Relaxed crystal structures

Tl2Fe3S4 (Ibam), relaxed in r2SCAN:
{"group": "Ibam", "cell": {"a": 5.414, "b": 10.52, "c": 13.689}, "sites": [["Tl", "8j", 0.2365, 0.3755, 0], ["Fe", "4a", 0, 0, 0.25], ["Fe", "8g", 0, 0.2588, 0.25], ["S", "16k", 0.2385, 0.1289, 0.1488]]}

Li2Fe4S7 (P1), relaxed in r2SCAN:
{"group": "P1", "cell": {"a": 6.53, "b": 6.563, "c": 6.509, "alpha": 99.73, "beta": 98.76, "gamma": 99.77}, "sites": [["Li", "1a", 0.821, 0.536, 0.393], ["Li", "1a", 0.4018, 0.8363, 0.5471], ["Fe", "1a", 0.2608, 0.2544, 0.2484], ["Fe", "1a", 0.6745, 0.972, 0.1126], ["Fe", "1a", 0.1274, 0.6734, 0.9657], ["Fe", "1a", 0.9795, 0.1285, 0.6725], ["S", "1a", 0.0032, -0.0001, -0.0146], ["S", "1a", 0.5597, 0.269, 0.1324], ["S", "1a", 0.1566, 0.5703, 0.283], ["S", "1a", 0.282, 0.1668, 0.5599], ["S", "1a", 0.7386, 0.8882, 0.4313], ["S", "1a", 0.4444, 0.7225, 0.8849], ["S", "1a", 0.8848, 0.4356, 0.7385]]}

Li3Fe4S7 (R3), relaxed in r2SCAN:
{"group": "R3", "cell": {"a": 10.069, "c": 9.375}, "sites": [["Li", "9b", 0.2382, 0.1898, 0.583], ["Fe", "3a", 0, 0, 0.2473], ["Fe", "9b", 0.7538, 0.8011, 0.9196], ["S", "3a", 0, 0, -0.0071], ["S", "9b", 0.2313, 0.1756, 0.3234], ["S", "9b", 0.0492, 0.2455, 0.6797]]}

ZnFe4S5 (P4/n), relaxed in r2SCAN:
{"group": "P4/n", "origin": 2, "cell": {"a": 8.558, "c": 5.471}, "sites": [["Zn", "2a", 0.25, 0.75, 0], ["Fe", "8g", 0.437, 0.3456, 0.0135], ["S", "2c", 0.25, 0.25, 0.2923], ["S", "8g", 0.3539, 0.5464, 0.764]]}

LiFe4S5 (P2/c), relaxed in r2SCAN:
{"group": "P2/c", "cell": {"a": 8.642, "b": 5.263, "c": 12.151, "beta": 133.97}, "sites": [["Li", "2e", 0, 0.0241, 0.25], ["Fe", "4g", 0.2029, 0.0054, 0.6514], ["Fe", "4g", 0.3932, 0.0065, 0.5479], ["S", "2f", 0.5, 0.7532, 0.25], ["S", "4g", 0.0962, 0.2324, 0.952], ["S", "4g", 0.3167, 0.2364, 0.3517]]}

Li2Fe4S7 (P1), relaxed in PBEsol:
{"group": "P1", "cell": {"a": 6.202, "b": 6.393, "c": 6.303, "alpha": 100.25, "beta": 97.25, "gamma": 99.57}, "sites": [["Li", "1a", 0.821, 0.536, 0.393], ["Li", "1a", 0.4175, 0.8586, 0.5696], ["Fe", "1a", 0.2737, 0.2646, 0.2351], ["Fe", "1a", 0.6997, 0.976, 0.1072], ["Fe", "1a", 0.1524, 0.6903, 0.9746], ["Fe", "1a", 1.003, 0.1419, 0.6734], ["S", "1a", 0.0273, 0.0086, -0.0263], ["S", "1a", 0.5745, 0.2646, 0.1066], ["S", "1a", 0.1811, 0.5881, 0.2917], ["S", "1a", 0.3089, 0.1983, 0.5556], ["S", "1a", 0.7634, 0.9081, 0.4303], ["S", "1a", 0.4786, 0.7129, 0.8946], ["S", "1a", 0.911, 0.4494, 0.7516]]}
